Relaxed structures from a DFT study of these cases:
- Mo(CO)6 adsorbed on a full inhibitor layer of trimethoxy(phenyl)silane (bound by SiPh(OMe)3 + H* → SiC8H11O2* + CH4O; 2.1 per nm²) on amorphous SiO2 with 4.1 OH per nm²
- the reaction [C8H11O2Si]* + Mo(CO)6 → [C8H11O2Si]Mo(CO)5* + CO at a full inhibitor layer of trimethoxy(phenyl)silane (bound by SiPh(OMe)3 + H* → SiC8H11O2* + CH4O; 2.1 per nm²) on amorphous SiO2 with 4.1 OH per nm²
- the reaction Mo(CO)6 → Mo(CO)5* + CO at a full inhibitor layer of trimethoxy(phenyl)silane (bound by SiPh(OMe)3 + H* → SiC8H11O2* + CH4O; 2.1 per nm²) on amorphous SiO2 with 4.1 OH per nm²
- Mo(CO)6 adsorbed on a full inhibitor layer of trimethoxy(phenyl)silane (bound by SiPh(OMe)3 + H* → SiC8H11O2* + CH4O; 2.1 per nm²), less one molecule per cell, on amorphous SiO2 with 4.1 OH per nm²
- the reaction Mo(CO)6 → Mo(CO)5* + CO at a full inhibitor layer of trimethoxy(phenyl)silane (bound by SiPh(OMe)3 + H* → SiC8H11O2* + CH4O; 2.1 per nm²), less one molecule per cell, on amorphous SiO2 with 4.1 OH per nm²
- the reaction [C8H11O2Si]* + Mo(CO)6 → [C8H11O2Si]Mo(CO)5* + CO at a full inhibitor layer of trimethoxy(phenyl)silane (bound by SiPh(OMe)3 + H* → SiC8H11O2* + CH4O; 2.1 per nm²), less one molecule per cell, on amorphous SiO2 with 4.1 OH per nm²

They can include metastable forms and reference structures, such as a clean host or a free molecule. Learned potentials proposed many of the starting structures, and made any amorphous part.

A slab (C30H42MoO72Si32), relaxed in r2SCAN+rVV10 with the first 34 atoms held:
177
Lattice="12.0481 0 0 -0.1842 12.0409 0 0 0 30" pbc="T T F"
H 6.495 8.504 6
H 1.397 2.37 6.221
H 5.891 4.253 6.189
H 11.44 11.547 6.236
O 0.269 11.591 6.618
O 0.771 2.226 6.933
O 8.161 3.645 7.092
H 10.633 4.226 7.212
Si 6.606 3.958 7.436
Si 6.571 8.685 7.449
Si 0.771 0.764 7.654
O 7.192 10.182 7.744
H 2.94 4.14 7.884
Si 9.444 3.98 8.027
O 5.941 2.668 8.148
O 7.549 7.546 8.092
O 5.076 8.57 8.086
O 2.237 0.405 8.21
O 6.488 5.182 8.481
O 9.145 0.083 8.704
O 11.695 0.874 8.784
O 9.067 5.368 8.81
O 3.884 10.753 8.875
O 9.703 2.679 8.951
Si 7.654 6.183 8.968
Si 7.948 10.878 9.001
Si 3.326 0.06 9.346
Si 10.2 1.178 9.301
Si 4.285 9.267 9.312
O 8.806 9.659 9.647
O 2.968 8.441 9.835
O 6.863 11.426 10.101
O 5.329 9.28 10.562
O 2.308 11.819 10.685
Si 2.997 4.296 9.331
O 3.002 5.891 9.472
O 4.472 1.164 9.663
Si 5.357 2.52 9.662
O 4.363 3.741 9.99
O 1.781 3.601 10.155
O 7.308 6.466 10.516
Si 2.849 7.026 10.579
O 6.532 2.66 10.78
O 10.357 1.105 10.906
Si 9.204 9.476 11.21
O 1.41 6.804 11.294
O 10.703 9.993 11.428
O 11.733 3.265 11.609
O 4.134 7.036 11.585
Si 1.299 3.318 11.679
O 9.016 7.967 11.733
Si 7.115 11.487 11.712
O 9.047 3.17 11.806
Si 4.981 8.398 11.919
O 7.956 0.876 11.984
Si 10.454 2.345 11.957
Si 7.6 2.442 11.979
Si 7.677 7.079 11.959
Si 2.013 0.303 12.13
O 8.193 10.366 12.098
O 1.987 1.937 12.224
O 0.321 11.843 12.318
O 6.412 7.95 12.522
O 1.706 4.585 12.644
Si 11.459 10.586 12.722
Si 1.168 6.126 12.752
O 5.902 11.334 12.779
O 3.996 9.267 12.859
O 8.001 5.921 13.018
O 0.347 9.363 13.214
O 11.702 6.148 13.336
O 2.744 11.629 13.265
O 10.737 1.773 13.442
O 7.036 2.74 13.474
H 4.366 5.535 13.604
O 1.94 7.166 13.753
O 10.391 11.176 13.797
Si 3.366 10.287 13.947
Si 1.157 8.495 14.317
Si 10.24 0.603 14.433
Si 5.944 11.313 14.435
Si 8.561 5.713 14.52
O 8.653 0.845 14.648
O 9.292 4.277 14.63
C 4.288 5.132 14.614
H 4.909 4.232 14.682
Si 7.364 1.83 14.801
H 3.253 4.863 14.821
Si 11.275 6.56 14.875
O 9.688 6.844 14.865
O 2.284 9.503 14.876
O 4.537 10.72 14.95
O 6.141 0.795 14.991
H 0.868 3.157 14.996
O 7.07 10.336 15.039
H 8.007 10.554 15.063
O 0.027 7.922 15.328
H 8.991 3.749 15.387
H 2.482 2.584 15.485
O 7.364 5.858 15.576
O 4.689 6.131 15.558
C 1.479 2.826 15.841
O 10.941 0.696 15.885
O 11.703 5.394 15.881
O 7.614 2.737 16.101
H 1.023 1.935 16.274
H 5.145 8.762 16.33
H 6.95 3.343 16.512
Si 6.021 5.96 16.463
O 9.759 10.492 16.608
H 1.271 11.347 16.556
O 1.593 3.856 16.828
H 8.604 8.83 16.94
H 0.504 9.829 17.098
O 6.015 4.493 17.232
Si 0.327 4.79 17.238
Si 10.453 11.84 17.23
C 5.602 8.613 17.3
H 2.866 6.361 17.387
C 9.435 9.354 17.412
C 0.856 10.814 17.415
H 7.538 11.957 17.399
H 4.013 3.929 17.454
H 10.298 8.686 17.472
H 9.634 5.148 17.554
C 6.082 7.349 17.661
H 9.238 3.434 17.824
H 5.331 10.659 17.871
O 3.014 1.261 18.012
O 11.243 3.868 17.957
O 11.848 11.564 18.017
C 4.909 4.098 18.056
C 9.885 4.254 18.136
C 2.207 6.715 18.175
C 5.705 9.686 18.175
H 1.642 10.674 18.157
C 8.105 0.462 18.257
C 0.938 6.143 18.339
C 9.487 0.582 18.444
H 9.135 9.651 18.421
H 5.195 3.176 18.561
H 4.699 4.866 18.804
C 6.656 7.185 18.928
H 3.631 8.153 18.889
H 6.142 0.917 18.995
C 2.64 7.735 19.014
C 2.739 1.383 19.112
C 7.21 1.022 19.16
H 9.698 4.456 19.194
H 7.03 6.211 19.231
C 0.109 6.652 19.348
C 6.277 9.51 19.429
H 11.172 6.226 19.505
C 9.945 1.265 19.576
H 11.011 1.371 19.732
C 6.747 8.256 19.809
C 1.801 8.224 20.009
H 6.364 10.347 20.11
C 0.529 7.691 20.169
C 7.683 1.703 20.276
C 9.055 1.82 20.486
H 2.143 9.021 20.66
H 7.186 8.117 20.79
C 0.871 2.911 20.949
O 0.037 3.688 20.929
H 11.917 8.077 20.938
H 6.988 2.141 20.983
Mo 2.389 1.521 21.141
O 0.137 11.115 21.083
C 0.859 11.996 21.059
C 3.742 3.048 21.299
H 9.427 2.351 21.354
O 4.507 3.889 21.425
C 3.895 0.176 21.456
O 4.555 11.473 21.655
C 2.11 1.6 23.167
O 1.968 1.638 24.299

A slab (C30H42MoO72Si32), relaxed in r2SCAN+rVV10 with the first 34 atoms held:
177
Lattice="12.0481 0 0 -0.1842 12.0409 0 0 0 30" pbc="T T F"
H 6.495 8.504 6
H 1.397 2.37 6.221
H 5.891 4.253 6.189
H 11.44 11.547 6.236
O 0.269 11.591 6.618
O 0.771 2.226 6.933
O 8.161 3.645 7.092
H 10.633 4.226 7.212
Si 6.606 3.958 7.436
Si 6.571 8.685 7.449
Si 0.771 0.764 7.654
O 7.192 10.182 7.744
H 2.94 4.14 7.884
Si 9.444 3.98 8.027
O 5.941 2.668 8.148
O 7.549 7.546 8.092
O 5.076 8.57 8.086
O 2.237 0.405 8.21
O 6.488 5.182 8.481
O 9.145 0.083 8.704
O 11.695 0.874 8.784
O 9.067 5.368 8.81
O 3.884 10.753 8.875
O 9.703 2.679 8.951
Si 7.654 6.183 8.968
Si 7.948 10.878 9.001
Si 3.326 0.06 9.346
Si 10.2 1.178 9.301
Si 4.285 9.267 9.312
O 8.806 9.659 9.647
O 2.968 8.441 9.835
O 6.863 11.426 10.101
O 5.329 9.28 10.562
O 2.308 11.819 10.685
Si 2.998 4.296 9.332
O 3.001 5.891 9.472
O 4.472 1.164 9.663
Si 5.357 2.52 9.662
O 4.364 3.741 9.99
O 1.782 3.599 10.155
O 7.307 6.465 10.516
Si 2.849 7.026 10.579
O 6.534 2.659 10.779
O 10.358 1.105 10.906
Si 9.203 9.475 11.21
O 1.41 6.804 11.296
O 10.703 9.992 11.429
O 11.734 3.265 11.611
O 4.134 7.036 11.585
Si 1.301 3.318 11.679
O 9.015 7.966 11.733
Si 7.114 11.487 11.711
O 9.049 3.169 11.807
Si 4.981 8.399 11.919
O 7.958 0.875 11.984
Si 10.455 2.344 11.959
Si 7.602 2.442 11.978
Si 7.677 7.078 11.959
Si 2.012 0.302 12.13
O 8.191 10.365 12.098
O 1.987 1.935 12.224
O 0.321 11.84 12.32
O 6.412 7.95 12.522
O 1.71 4.584 12.643
Si 11.457 10.584 12.724
Si 1.171 6.126 12.754
O 5.899 11.337 12.776
O 3.996 9.267 12.86
O 8 5.922 13.02
O 0.342 9.36 13.219
O 11.706 6.144 13.341
O 2.745 11.629 13.265
O 10.74 1.771 13.444
O 7.036 2.74 13.472
H 4.369 5.546 13.593
O 1.943 7.167 13.754
O 10.385 11.176 13.795
Si 3.366 10.287 13.947
Si 1.157 8.494 14.32
Si 10.241 0.602 14.435
Si 5.942 11.315 14.431
Si 8.563 5.714 14.521
O 9.293 4.277 14.629
C 4.302 5.138 14.601
O 8.654 0.85 14.65
H 4.936 4.245 14.66
Si 7.364 1.832 14.8
H 3.272 4.853 14.812
Si 11.277 6.557 14.88
O 9.69 6.845 14.862
O 2.284 9.504 14.878
O 4.537 10.722 14.95
O 6.141 0.795 14.988
H 0.849 3.156 14.954
O 7.07 10.336 15.031
H 8.011 10.533 15
O 0.032 7.916 15.334
H 2.476 2.591 15.404
H 8.99 3.75 15.387
O 4.696 6.137 15.547
O 7.37 5.86 15.58
C 1.479 2.821 15.783
O 10.944 0.686 15.886
O 11.694 5.391 15.889
O 7.61 2.742 16.099
H 1.039 1.924 16.217
H 5.142 8.759 16.314
H 6.944 3.346 16.511
Si 6.022 5.965 16.46
O 9.798 10.466 16.606
H 1.314 11.326 16.613
O 1.606 3.844 16.777
H 8.607 8.829 16.938
O 6.01 4.499 17.23
Si 0.341 4.763 17.223
H 0.52 9.822 17.154
Si 10.463 11.826 17.231
H 2.845 6.394 17.325
C 5.594 8.616 17.287
H 7.545 11.965 17.335
H 4.013 3.914 17.445
C 9.446 9.338 17.413
H 10.295 8.653 17.481
C 0.871 10.809 17.468
H 9.653 5.1 17.577
C 6.077 7.356 17.655
H 9.27 3.378 17.81
H 5.311 10.663 17.848
O 11.272 3.822 17.941
O 2.978 1.304 18.013
O 11.855 11.576 18.032
C 4.899 4.114 18.053
C 9.913 4.194 18.137
C 2.206 6.708 18.146
C 8.096 0.45 18.211
C 5.686 9.694 18.158
H 1.636 10.674 18.233
C 0.96 6.097 18.341
C 9.475 0.552 18.434
H 9.146 9.645 18.419
H 5.191 3.212 18.591
H 4.669 4.902 18.773
H 3.618 8.165 18.846
H 6.121 0.913 18.909
C 6.644 7.2 18.927
C 2.644 7.716 18.997
C 7.185 1.002 19.103
C 2.712 1.446 19.113
H 9.732 4.371 19.201
H 7.021 6.229 19.236
C 0.158 6.553 19.396
C 6.25 9.524 19.418
C 9.911 1.205 19.592
H 11.24 6.096 19.578
H 10.975 1.291 19.777
C 6.723 8.274 19.805
C 1.833 8.152 20.039
H 6.328 10.365 20.096
C 7.638 1.657 20.242
C 0.583 7.578 20.233
C 9.005 1.752 20.49
H 2.179 8.939 20.7
H 7.157 8.14 20.789
H 6.929 2.086 20.942
C 0.789 2.91 20.959
O 11.966 3.645 20.957
H -0.055 7.922 21.039
Mo 2.376 1.599 21.144
O 0.24 11.099 21.11
C 0.923 12.012 21.084
C 3.636 3.209 21.282
C 3.964 0.347 21.447
H 9.361 2.259 21.379
O 4.345 4.099 21.393
O 4.671 11.7 21.648
C 2.111 1.667 23.172
O 1.973 1.693 24.306

A slab (C30H42MoO72Si32), relaxed in r2SCAN+rVV10 with the first 34 atoms held:
177
Lattice="12.0481 0 0 -0.1842 12.0409 0 0 0 30" pbc="T T F"
H 6.495 8.504 6
H 1.397 2.37 6.221
H 5.891 4.253 6.189
H 11.44 11.547 6.236
O 0.269 11.591 6.618
O 0.771 2.226 6.933
O 8.161 3.645 7.092
H 10.633 4.226 7.212
Si 6.606 3.958 7.436
Si 6.571 8.685 7.449
Si 0.771 0.764 7.654
O 7.192 10.182 7.744
H 2.94 4.14 7.884
Si 9.444 3.98 8.027
O 5.941 2.668 8.148
O 7.549 7.546 8.092
O 5.076 8.57 8.086
O 2.237 0.405 8.21
O 6.488 5.182 8.481
O 9.145 0.083 8.704
O 11.695 0.874 8.784
O 9.067 5.368 8.81
O 3.884 10.753 8.875
O 9.703 2.679 8.951
Si 7.654 6.183 8.968
Si 7.948 10.878 9.001
Si 3.326 0.06 9.346
Si 10.2 1.178 9.301
Si 4.285 9.267 9.312
O 8.806 9.659 9.647
O 2.968 8.441 9.835
O 6.863 11.426 10.101
O 5.329 9.28 10.562
O 2.308 11.819 10.685
Si 2.996 4.296 9.331
O 3.002 5.891 9.472
O 4.472 1.163 9.663
Si 5.357 2.521 9.662
O 4.362 3.74 9.99
O 1.779 3.601 10.153
O 7.305 6.467 10.516
Si 2.849 7.026 10.579
O 6.533 2.662 10.779
O 10.357 1.105 10.906
Si 9.205 9.474 11.209
O 1.41 6.805 11.293
O 10.706 9.989 11.424
O 11.734 3.263 11.616
O 4.133 7.036 11.586
Si 1.3 3.318 11.678
O 9.014 7.965 11.733
Si 7.116 11.485 11.713
O 9.048 3.168 11.81
Si 4.979 8.4 11.919
O 7.955 0.875 11.981
Si 10.454 2.342 11.962
Si 7.6 2.442 11.978
Si 7.673 7.081 11.958
Si 2.013 0.304 12.129
O 8.198 10.367 12.096
O 1.989 1.938 12.223
O 0.321 11.843 12.314
O 6.41 7.954 12.523
O 1.71 4.586 12.64
Si 11.462 10.583 12.717
Si 1.171 6.127 12.751
O 5.907 11.329 12.785
O 3.991 9.269 12.857
O 7.987 5.923 13.02
O 0.351 9.361 13.208
O 11.705 6.145 13.336
O 2.743 11.632 13.266
O 10.736 1.768 13.447
O 7.034 2.737 13.473
H 4.429 5.51 13.596
O 1.943 7.165 13.752
O 10.394 11.172 13.793
Si 3.364 10.289 13.946
Si 1.158 8.495 14.315
Si 10.236 0.593 14.433
Si 5.946 11.31 14.442
Si 8.554 5.724 14.521
O 8.648 0.839 14.643
O 9.28 4.288 14.64
C 4.305 5.119 14.606
H 4.905 4.207 14.705
Si 7.363 1.826 14.798
H 3.258 4.871 14.774
O 9.686 6.857 14.846
H 0.878 3.208 14.937
Si 11.272 6.565 14.871
O 2.283 9.505 14.877
O 4.536 10.719 14.949
O 6.139 0.793 14.994
O 7.067 10.333 15.05
H 7.996 10.568 15.154
O 0.028 7.923 15.325
H 2.471 2.593 15.439
H 8.962 3.752 15.386
O 7.368 5.892 15.587
O 4.687 6.116 15.558
C 1.468 2.848 15.784
O 10.925 0.674 15.893
O 11.678 5.399 15.885
O 7.619 2.737 16.096
H 0.987 1.959 16.193
H 5.116 8.753 16.322
H 6.957 3.347 16.508
Si 6.018 5.965 16.467
O 9.695 10.479 16.571
H 1.218 11.313 16.579
H 8.807 8.639 16.705
O 1.587 3.86 16.791
H 0.495 9.777 17.131
O 6.031 4.492 17.228
Si 0.316 4.776 17.225
Si 10.404 11.807 17.223
C 5.545 8.606 17.305
C 9.354 9.325 17.349
H 4.043 3.864 17.397
C 0.814 10.775 17.441
H 7.487 11.936 17.373
H 2.89 6.265 17.477
H 9.621 5.096 17.552
C 6.039 7.349 17.673
H 10.261 8.832 17.713
H 9.243 3.379 17.824
O 11.245 3.828 17.932
H 5.208 10.641 17.88
O 2.865 1.322 18.029
C 4.913 4.071 18.024
O 11.78 11.497 18.03
C 9.887 4.203 18.131
C 8.051 0.43 18.238
C 2.212 6.644 18.236
H 8.722 9.599 18.198
C 5.593 9.675 18.19
H 1.599 10.668 18.19
C 0.919 6.116 18.344
C 9.433 0.544 18.435
H 5.213 3.167 18.552
H 4.654 4.843 18.751
H 6.085 0.88 18.97
C 6.573 7.189 18.958
H 3.651 8.038 19.006
C 7.153 0.982 19.142
C 2.6 1.512 19.122
C 2.642 7.655 19.088
H 9.712 4.402 19.191
H 6.957 6.221 19.267
C 0.061 6.663 19.308
H 11.102 6.274 19.421
C 6.124 9.501 19.464
C 9.885 1.212 19.578
H 10.951 1.308 19.743
C 6.609 8.255 19.85
C 1.774 8.182 20.038
C 0.477 7.695 20.14
H 6.166 10.335 20.154
C 7.621 1.651 20.266
C 8.991 1.761 20.487
H 2.111 8.973 20.698
H 7.018 8.117 20.844
C 0.663 3.005 20.949
O 11.831 3.73 20.941
H 11.842 8.113 20.872
H 6.922 2.08 20.976
C 1.048 0.065 21.125
Mo 2.274 1.724 21.149
C 3.497 3.368 21.237
O 0.205 11.176 21.16
O 4.174 4.285 21.322
H 9.359 2.28 21.364
C 3.888 0.515 21.469
O 4.61 11.888 21.671
C 2.02 1.832 23.175
O 1.894 1.881 24.31

A slab (C24H42O66Si32), relaxed in r2SCAN+rVV10 with the first 34 atoms held:
164
Lattice="12.0481 0 0 -0.1842 12.0409 0 0 0 30" pbc="T T F"
H 6.495 8.504 6
H 1.397 2.37 6.221
H 5.891 4.253 6.189
H 11.44 11.547 6.236
O 0.269 11.591 6.618
O 0.771 2.226 6.933
O 8.161 3.645 7.092
H 10.633 4.226 7.212
Si 6.606 3.958 7.436
Si 6.571 8.685 7.449
Si 0.771 0.764 7.654
O 7.192 10.182 7.744
H 2.94 4.14 7.884
Si 9.444 3.98 8.027
O 5.941 2.668 8.148
O 7.549 7.546 8.092
O 5.076 8.57 8.086
O 2.237 0.405 8.21
O 6.488 5.182 8.481
O 9.145 0.083 8.704
O 11.695 0.874 8.784
O 9.067 5.368 8.81
O 3.884 10.753 8.875
O 9.703 2.679 8.951
Si 7.654 6.183 8.968
Si 7.948 10.878 9.001
Si 3.326 0.06 9.346
Si 10.2 1.178 9.301
Si 4.285 9.267 9.312
O 8.806 9.659 9.647
O 2.968 8.441 9.835
O 6.863 11.426 10.101
O 5.329 9.28 10.562
O 2.308 11.819 10.685
Si 3.003 4.296 9.332
O 3.007 5.892 9.469
O 4.471 1.164 9.662
Si 5.36 2.518 9.663
O 4.371 3.743 9.99
O 1.791 3.6 10.158
O 7.309 6.463 10.517
Si 2.848 7.025 10.577
O 6.535 2.645 10.783
O 10.355 1.106 10.904
Si 9.194 9.475 11.214
O 1.409 6.796 11.29
O 10.688 10 11.445
O 11.733 3.27 11.592
O 4.133 7.036 11.584
Si 1.3 3.317 11.679
O 9.011 7.966 11.737
Si 7.107 11.494 11.708
O 9.046 3.171 11.801
Si 10.456 2.351 11.95
Si 4.983 8.396 11.919
O 7.965 0.872 12
Si 7.603 2.44 11.985
Si 7.676 7.071 11.961
Si 2.008 0.298 12.131
O 8.171 10.358 12.103
O 1.981 1.932 12.224
O 0.315 11.84 12.324
O 6.412 7.945 12.523
O 1.706 4.581 12.649
Si 11.443 10.594 12.74
Si 1.165 6.123 12.751
O 5.876 11.357 12.754
O 4.004 9.266 12.863
O 8.001 5.915 13.022
O 0.327 9.371 13.238
O 11.699 6.143 13.334
O 2.739 11.621 13.265
O 10.748 1.784 13.431
O 7.038 2.746 13.477
H 4.33 5.642 13.648
O 1.934 7.17 13.746
O 10.365 11.194 13.805
Si 3.367 10.283 13.95
Si 1.148 8.493 14.324
Si 10.257 0.632 14.446
Si 5.937 11.325 14.408
Si 8.559 5.7 14.524
O 9.285 4.259 14.626
C 4.306 5.216 14.65
O 8.679 0.897 14.688
H 4.96 4.337 14.671
H 7.999 10.42 14.656
Si 7.366 1.848 14.815
H 3.289 4.905 14.891
Si 11.278 6.546 14.879
O 9.689 6.829 14.87
O 2.29 9.491 14.876
O 4.54 10.731 14.95
O 6.152 0.796 14.982
O 7.091 10.35 14.966
H 0.904 2.937 15.181
O 0.028 7.905 15.335
H 9.013 3.754 15.408
H 2.58 2.557 15.644
O 7.366 5.838 15.583
O 4.714 6.21 15.598
O 11.024 0.746 15.858
O 11.705 5.369 15.875
C 1.582 2.781 16.027
O 7.574 2.756 16.121
H 1.375 11.64 16.263
H 5.288 8.832 16.361
H 6.909 3.364 16.527
Si 6.046 5.998 16.496
H 1.217 1.94 16.617
O 10.142 10.48 16.698
O 1.672 3.949 16.845
H 9.151 8.716 16.996
H 2.696 6.716 17.057
H 1.057 10.124 17.142
Si 0.377 4.843 17.244
Si 10.718 11.906 17.242
O 5.995 4.536 17.272
C 5.759 8.671 17.322
C 1.226 11.197 17.253
H 8.001 0.053 17.389
H 3.965 4.09 17.515
H 9.667 5.083 17.52
C 9.845 9.363 17.534
C 6.189 7.391 17.684
H 9.372 3.351 17.809
H 10.758 8.806 17.758
H 2.131 11.349 17.843
C 2.098 7.003 17.918
H 5.597 10.734 17.88
O 0.138 11.814 17.934
O 11.337 3.924 18.029
C 4.877 4.191 18.106
C 9.949 4.218 18.132
C 5.929 9.747 18.184
C 8.386 0.543 18.279
C 0.959 6.264 18.267
H 3.369 8.665 18.389
C 9.768 0.604 18.495
H 9.374 9.681 18.469
H 5.111 3.246 18.593
C 2.483 8.108 18.667
H 4.721 4.959 18.868
C 6.791 7.214 18.937
H 6.429 1.051 19
C 7.496 1.099 19.189
H 9.697 4.43 19.174
H 7.135 6.228 19.236
C 0.223 6.668 19.387
C 6.522 9.556 19.427
C 10.234 1.215 19.665
H 11.393 6.104 19.685
H 11.301 1.27 19.847
C 6.949 8.287 19.805
C 1.731 8.501 19.77
C 0.6 7.78 20.131
H 6.661 10.397 20.096
C 7.976 1.709 20.343
H 2.028 9.37 20.345
C 9.346 1.759 20.583
H 7.411 8.137 20.774
H 0.014 8.081 20.992
H 7.284 2.141 21.057
H 9.721 2.229 21.485

A slab (C30H42MoO72Si32), relaxed in r2SCAN+rVV10 with the first 34 atoms held:
177
Lattice="12.0481 0 0 -0.1842 12.0409 0 0 0 30" pbc="T T F"
H 6.495 8.504 6
H 1.397 2.37 6.221
H 5.891 4.253 6.189
H 11.44 11.547 6.236
O 0.269 11.591 6.618
O 0.771 2.226 6.933
O 8.161 3.645 7.092
H 10.633 4.226 7.212
Si 6.606 3.958 7.436
Si 6.571 8.685 7.449
Si 0.771 0.764 7.654
O 7.192 10.182 7.744
H 2.94 4.14 7.884
Si 9.444 3.98 8.027
O 5.941 2.668 8.148
O 7.549 7.546 8.092
O 5.076 8.57 8.086
O 2.237 0.405 8.21
O 6.488 5.182 8.481
O 9.145 0.083 8.704
O 11.695 0.874 8.784
O 9.067 5.368 8.81
O 3.884 10.753 8.875
O 9.703 2.679 8.951
Si 7.654 6.183 8.968
Si 7.948 10.878 9.001
Si 3.326 0.06 9.346
Si 10.2 1.178 9.301
Si 4.285 9.267 9.312
O 8.806 9.659 9.647
O 2.968 8.441 9.835
O 6.863 11.426 10.101
O 5.329 9.28 10.562
O 2.308 11.819 10.685
Si 3.011 4.292 9.329
O 3.004 5.885 9.486
O 4.477 1.161 9.662
Si 5.367 2.513 9.669
O 4.379 3.74 9.993
O 1.788 3.568 10.116
O 7.316 6.442 10.533
Si 2.835 7.027 10.585
O 6.544 2.633 10.805
O 10.345 1.089 10.902
Si 9.197 9.461 11.214
O 1.387 6.797 11.287
O 10.688 9.985 11.455
Si 1.313 3.313 11.646
O 11.736 3.274 11.576
O 4.116 7.045 11.599
O 9.004 7.948 11.739
Si 7.107 11.468 11.718
Si 10.49 2.317 11.942
O 9.058 3.15 11.883
Si 4.951 8.419 11.912
O 7.961 0.851 12.04
Si 7.588 2.409 12.026
Si 7.646 7.093 11.975
Si 1.998 0.292 12.131
O 8.172 10.338 12.088
O 1.954 1.923 12.201
O 0.325 11.788 12.343
O 6.391 7.992 12.508
O 1.776 4.578 12.579
Si 1.21 6.104 12.754
O 3.954 9.319 12.804
Si 11.417 10.572 12.774
O 5.888 11.326 12.771
O 7.892 5.985 13.121
O 0.231 9.311 13.302
O 2.764 11.668 13.254
O 10.774 1.781 13.425
O 11.779 5.994 13.421
O 7.057 2.756 13.527
H 9.309 3.859 13.569
O 1.966 7.19 13.709
O 10.327 11.224 13.791
Si 3.344 10.318 13.933
H 5.208 6.473 14.306
Si 1.147 8.482 14.348
Si 5.956 11.269 14.43
Si 10.282 0.649 14.478
O 9.306 4.213 14.47
Si 8.621 5.677 14.535
H 0.362 3.184 14.626
H 4.326 7.984 14.611
O 8.75 1.039 14.796
O 9.75 6.802 14.847
O 2.287 9.497 14.849
Si 7.369 1.868 14.883
Si 11.329 6.451 14.939
O 4.533 10.708 14.931
O 6.23 0.738 14.997
O 7.141 10.331 14.975
H 1.79 2.268 15.147
C 4.894 7.189 15.069
H 1.824 4.041 15.178
H 6.861 9.425 15.203
C 1.197 3.161 15.329
O 0.147 7.751 15.384
O 6.041 7.776 15.72
O 11.11 0.714 15.85
O 7.6 5.615 15.796
H 4.254 6.679 15.789
H 9.667 9.941 15.866
O 1.604 0.129 15.984
H 3.551 0.731 16.105
O 11.592 5.351 16.056
H 7.513 3.692 16.203
O 11.7 10.254 16.227
O 7.243 2.759 16.253
C 10.43 9.711 16.614
Si -0.027 11.807 16.616
O 0.703 3.101 16.669
Si 6.84 6.746 16.716
H 10.535 8.636 16.697
C 2.768 0.362 16.768
O 3.724 3.775 16.765
H 2.928 11.475 17.228
C 4.568 3.243 17.32
Si -0.062 4.391 17.301
H 2.574 1.106 17.546
O 5.732 5.876 17.522
H 10.114 10.097 17.583
O 8.478 11.927 17.576
O 5.331 11.311 17.843
C 9.079 0.887 17.894
H 9.463 6.122 17.924
H 0.618 7.272 17.853
H 4.368 7.417 17.907
C 7.94 7.649 17.869
C 5.657 0.403 17.953
O 10.593 3.94 18.004
H 6.605 9.33 18.084
C 4.774 6.51 18.368
C 9.096 7.041 18.374
Mo 6.012 2.337 18.483
C 1 5.264 18.545
H 3.96 5.807 18.532
C 7.493 8.837 18.462
C -0.033 11.927 18.465
H 11.749 1.967 18.647
C 1.09 6.66 18.616
H 0.417 9.828 18.647
C 12.007 1.067 19.187
C 0.279 10.763 19.183
H 5.225 6.774 19.327
C 10.217 3.899 19.374
C 6.542 4.073 19.422
C 9.778 7.596 19.449
H 1.625 3.424 19.494
C 1.646 4.509 19.537
H 9.393 4.593 19.544
C 8.176 9.395 19.535
H 9.888 2.889 19.617
C 1.782 7.278 19.654
H 1.862 8.359 19.683
C 4.658 2.123 19.843
H 10.67 7.114 19.831
C 7.265 1.54 19.86
H 11.047 4.178 20.029
C 9.314 8.771 20.034
H 7.823 10.316 19.983
O 6.845 4.926 20.127
C 0.074 1.091 20.571
O 3.822 1.998 20.634
C 2.32 5.124 20.585
C 2.379 6.513 20.649
C 0.397 10.782 20.567
O 7.849 1.102 20.749
H 9.844 9.206 20.872
H 11.967 2.017 21.113
H 0.633 9.87 21.104
H 2.805 4.519 21.34
C 0.207 11.97 21.263
H 2.91 6.997 21.46
H 0.303 11.989 22.342
